Relaxed structures: F-43m BeTe(110) on I4/mmm Ba2PbO4(001)

5 cells of BeTe(110) on 6 of Ba2PbO4(001), with [1-11] along [2-10]; the film is strained by +2.5% and −3.4% in the plane and −0.3% along its normal. The learned potential PET-MAD placed the film on the substrate, for up to three pairs of terminations. DFT then relaxed up to 6 Å on each side of the interface, with the rest of the substrate held and the rest of the film rigid, and the same atoms of each slab alone.

The interface (36 Ba, 50 Be, 72 O, 18 Pb and 50 Te atoms), relaxed in r2SCAN+rVV10:
226
Lattice="4.3103 8.6206 0 -8.6206 8.6206 0 0 0 51.84" pbc="T T F"
O -0.006 4.314 6.604
O -4.316 8.624 6.604
O -0.006 8.624 6.604
O 4.304 8.624 6.604
O -4.316 12.935 6.604
O -0.006 12.935 6.604
Ba -2.156 6.463 6.822
Ba 2.155 6.464 6.822
Ba -6.466 10.774 6.822
Ba -2.156 10.774 6.822
Ba 2.155 10.774 6.822
Ba -2.156 15.084 6.822
Pb -0.002 0.002 8.731
O -0.011 2.157 8.721
Pb -4.312 4.312 8.731
O -2.158 4.306 8.723
Pb -0.002 4.312 8.731
O 2.153 4.306 8.723
O -4.321 6.467 8.721
O -0.011 6.467 8.721
O -6.468 8.616 8.723
Pb -4.312 8.623 8.731
O -2.158 8.616 8.723
Pb -0.002 8.623 8.731
O 2.153 8.616 8.723
O -4.321 10.777 8.721
O -0.011 10.777 8.721
Pb -4.312 12.933 8.731
O -2.158 12.927 8.723
O -4.321 15.088 8.721
Ba -2.162 6.462 10.654
Ba 2.148 6.462 10.654
Ba -6.473 10.772 10.654
Ba -2.162 10.772 10.654
Ba 2.148 10.772 10.654
Ba -2.162 15.082 10.654
O -0.002 0.007 10.888
O -4.312 4.317 10.888
O -0.002 4.317 10.888
O -4.312 8.628 10.888
O -0.002 8.628 10.888
O -4.312 12.938 10.888
O -2.155 2.155 13.187
O -6.466 6.465 13.187
O -2.155 6.465 13.187
O 2.155 6.465 13.187
O -6.466 10.776 13.187
O -2.155 10.776 13.187
Ba 0 0 13.431
Ba -4.31 4.31 13.431
Ba 0 4.31 13.431
Ba -4.31 8.621 13.431
Ba 0 8.621 13.431
Ba -4.31 12.931 13.431
Pb -2.155 2.155 15.348
O 0 2.155 15.348
O -2.155 4.31 15.348
O 2.155 4.31 15.348
Pb -6.466 6.465 15.348
O -4.31 6.465 15.348
Pb -2.155 6.465 15.348
O 0 6.465 15.348
Pb 2.155 6.465 15.348
O -6.466 8.621 15.348
O -2.155 8.621 15.348
O 2.155 8.621 15.348
Pb -6.466 10.776 15.348
O -4.31 10.776 15.348
Pb -2.155 10.776 15.348
O 0 10.776 15.348
O -2.155 12.931 15.348
O -4.31 15.086 15.348
Ba 0 0 17.265
Ba -4.31 4.31 17.265
Ba 0 4.31 17.265
Ba -4.31 8.621 17.265
Ba 0 8.621 17.265
Ba -4.31 12.931 17.265
O -2.155 2.155 17.509
O -6.466 6.465 17.509
O -2.155 6.465 17.509
O 2.155 6.465 17.509
O -6.466 10.776 17.509
O -2.155 10.776 17.509
O -0.068 4.566 19.835
O 3.944 8.526 19.803
O 0.102 8.662 19.842
O -4.041 8.784 19.751
O -4.267 12.897 19.802
O 0.066 12.601 19.884
Ba -6.406 10.857 20.045
Ba -2.093 6.468 20.066
Ba 2.163 6.471 20.053
Ba -2.163 10.784 20.073
Ba 2.139 10.79 20.053
Ba -2.22 14.976 20.051
O -6.486 8.611 21.535
O -4.28 6.441 21.581
O -0.023 2.172 21.721
O 2.174 4.35 21.826
Pb -4.339 8.586 21.841
Pb 4.296 8.626 21.907
O -2.141 12.9 21.908
Pb 0.019 4.335 21.981
Pb 0.033 8.649 21.962
O -4.349 10.748 22.031
Pb -4.281 12.903 21.977
Pb 0.017 12.901 22.025
O -4.289 15.082 21.991
O -2.124 4.266 22.112
O -2.088 8.685 22.121
O -0.027 6.543 22.321
O 2.095 8.578 22.44
O 0.075 10.702 22.525
O -4.555 8.413 23.915
Ba -6.409 10.677 23.886
Ba -2.172 15.087 23.924
Ba -1.802 2.246 24.028
O 0.271 4.007 24.049
O -4.426 4.734 24.046
Ba 2.263 6.17 23.964
Ba -2.407 6.62 23.964
O -8.367 8.815 23.963
Ba -2.263 10.69 24.119
O -4.364 12.976 24.087
O -1.326 8.648 25.392
Be -0.972 8.147 26.701
Te 1.494 7.609 27.131
Te -7.938 9.289 27.13
Te -4.538 11.036 27.149
Te -1.102 12.737 27.103
Te -1.893 5.755 27.213
Be -4.14 5.982 27.736
Be -3.335 12.951 27.748
Be 2.743 9.443 27.793
Be -6.777 11.207 27.807
Te -1.53 9.323 29.088
Be -1.338 4.641 29.245
Be 2.085 6.415 29.171
Te -4.977 7.644 29.225
Be -7.344 8.098 29.219
Be -3.865 9.804 29.199
Be -0.532 11.492 29.193
Te -4.15 14.575 29.249
Te -2.425 2.477 29.252
Te 1.04 4.227 29.275
Be -0.923 8.124 31.144
Te -1.967 5.925 31.225
Be -4.346 6.352 31.23
Te 1.463 7.639 31.206
Te -8.001 9.365 31.213
Be 2.539 9.8 31.232
Te -4.543 11.076 31.203
Be -6.915 11.535 31.242
Te -1.107 12.8 31.201
Be -3.482 13.255 31.232
Te -2.402 2.468 33.198
Te 1.046 4.192 33.198
Be -1.334 4.641 33.199
Be 2.114 6.366 33.199
Te -4.988 7.641 33.198
Be -7.369 8.09 33.199
Te -1.54 9.365 33.198
Be -3.92 9.814 33.199
Be -0.472 11.538 33.199
Te -4.126 14.537 33.198
Te -1.971 5.917 35.189
Be -4.351 6.365 35.189
Te 1.477 7.641 35.189
Be -0.903 8.09 35.189
Te -8.005 9.365 35.189
Be 2.545 9.814 35.189
Te -4.557 11.089 35.189
Be -6.938 11.538 35.189
Te -1.109 12.813 35.189
Be -3.489 13.262 35.189
Te -2.402 2.468 37.179
Te 1.046 4.192 37.179
Be -1.334 4.641 37.18
Be 2.114 6.366 37.18
Te -4.988 7.641 37.179
Be -7.369 8.09 37.18
Te -1.54 9.365 37.179
Be -3.92 9.814 37.18
Be -0.472 11.538 37.18
Te -4.126 14.537 37.179
Te -1.971 5.917 39.17
Be -4.351 6.365 39.17
Te 1.477 7.641 39.17
Be -0.903 8.09 39.17
Te -8.005 9.365 39.17
Be 2.545 9.814 39.17
Te -4.557 11.089 39.17
Be -6.938 11.538 39.17
Te -1.109 12.813 39.17
Be -3.489 13.262 39.17
Be -1.329 4.633 41.135
Be 2.119 6.357 41.135
Be -7.364 8.082 41.135
Be -3.915 9.806 41.135
Be -0.467 11.53 41.135
Te -2.396 2.458 41.158
Te 1.053 4.182 41.158
Te -4.982 7.63 41.158
Te -1.534 9.354 41.158
Te -4.12 14.527 41.158
Te -1.971 5.919 43.118
Te 1.478 7.643 43.118
Te -8.005 9.367 43.118
Te -4.557 11.091 43.118
Te -1.109 12.815 43.118
Be -4.354 6.374 43.197
Be -0.905 8.098 43.197
Be 2.543 9.822 43.197
Be -6.94 11.546 43.197
Be -3.492 13.27 43.197
Be -1.144 4.27 44.614
Be 2.304 5.994 44.614
Be -7.179 7.718 44.614
Be -3.731 9.442 44.614
Be -0.282 11.166 44.614
Te -2.348 2.369 45.267
Te 1.1 4.093 45.267
Te -4.934 7.541 45.267
Te -1.486 9.266 45.267
Te -4.072 14.438 45.267

The strained slab of F-43m BeTe(110) alone (50 Be and 50 Te atoms), relaxed in r2SCAN+rVV10:
100
Lattice="4.3103 8.6206 0 -8.6206 8.6206 0 0 0 32" pbc="T T F"
Te -1.904 5.821 6.917
Te 1.544 7.545 6.917
Te -7.939 9.268 6.918
Te -4.491 10.992 6.918
Te -1.042 12.717 6.919
Be -4.148 5.996 7.569
Be -0.701 7.721 7.57
Be 2.748 9.446 7.571
Be -6.736 11.169 7.572
Be -3.287 12.892 7.57
Be -1.325 4.654 8.987
Be 2.124 6.378 8.986
Be -7.359 8.1 8.988
Be -3.909 9.825 8.987
Be -0.461 11.55 8.988
Te -2.388 2.475 9.064
Te 1.058 4.199 9.066
Te -4.975 7.647 9.064
Te -1.526 9.371 9.065
Te -4.114 14.543 9.064
Te -1.952 5.91 11.027
Be -4.334 6.362 11.048
Te 1.497 7.633 11.026
Be -0.885 8.086 11.048
Te -7.986 9.357 11.026
Be 2.563 9.81 11.048
Te -4.538 11.082 11.026
Be -6.92 11.534 11.048
Te -1.09 12.807 11.026
Be -3.472 13.258 11.047
Te -2.388 2.471 13.014
Te 1.06 4.195 13.014
Be -1.321 4.644 13.014
Be 2.128 6.368 13.014
Te -4.974 7.643 13.014
Be -7.355 8.092 13.014
Te -1.526 9.367 13.014
Be -3.907 9.816 13.014
Be -0.459 11.54 13.014
Te -4.112 14.54 13.014
Te -1.957 5.919 15.005
Be -4.338 6.368 15.005
Te 1.491 7.643 15.005
Be -0.89 8.092 15.005
Te -7.992 9.367 15.005
Be 2.559 9.816 15.005
Te -4.543 11.091 15.005
Be -6.924 11.54 15.005
Te -1.095 12.815 15.005
Be -3.476 13.264 15.005
Te -2.388 2.471 16.995
Te 1.06 4.195 16.995
Be -1.321 4.644 16.995
Be 2.128 6.368 16.995
Te -4.974 7.643 16.995
Be -7.355 8.092 16.995
Te -1.526 9.367 16.995
Be -3.907 9.816 16.995
Be -0.459 11.54 16.995
Te -4.112 14.54 16.995
Te -1.957 5.919 18.986
Be -4.338 6.368 18.986
Te 1.491 7.643 18.986
Be -0.89 8.092 18.986
Te -7.992 9.367 18.986
Be 2.559 9.816 18.986
Te -4.543 11.091 18.986
Be -6.924 11.54 18.986
Te -1.095 12.815 18.986
Be -3.476 13.264 18.986
Te -2.382 2.46 20.974
Te 1.066 4.184 20.974
Be -1.315 4.636 20.951
Be 2.133 6.36 20.951
Te -4.968 7.632 20.974
Be -7.35 8.084 20.951
Te -1.52 9.357 20.974
Be -3.902 9.808 20.951
Be -0.453 11.532 20.951
Te -4.106 14.529 20.974
Te -1.957 5.921 22.934
Te 1.491 7.645 22.934
Te -7.992 9.369 22.934
Te -4.543 11.093 22.934
Te -1.095 12.818 22.934
Be -4.34 6.376 23.012
Be -0.892 8.1 23.012
Be 2.556 9.824 23.012
Be -6.926 11.548 23.012
Be -3.478 13.273 23.012
Be -1.131 4.272 24.43
Be 2.317 5.996 24.43
Be -7.165 7.72 24.43
Be -3.717 9.444 24.43
Be -0.269 11.168 24.43
Te -2.334 2.371 25.083
Te 1.114 4.096 25.083
Te -4.921 7.544 25.083
Te -1.472 9.268 25.083
Te -4.059 14.44 25.083
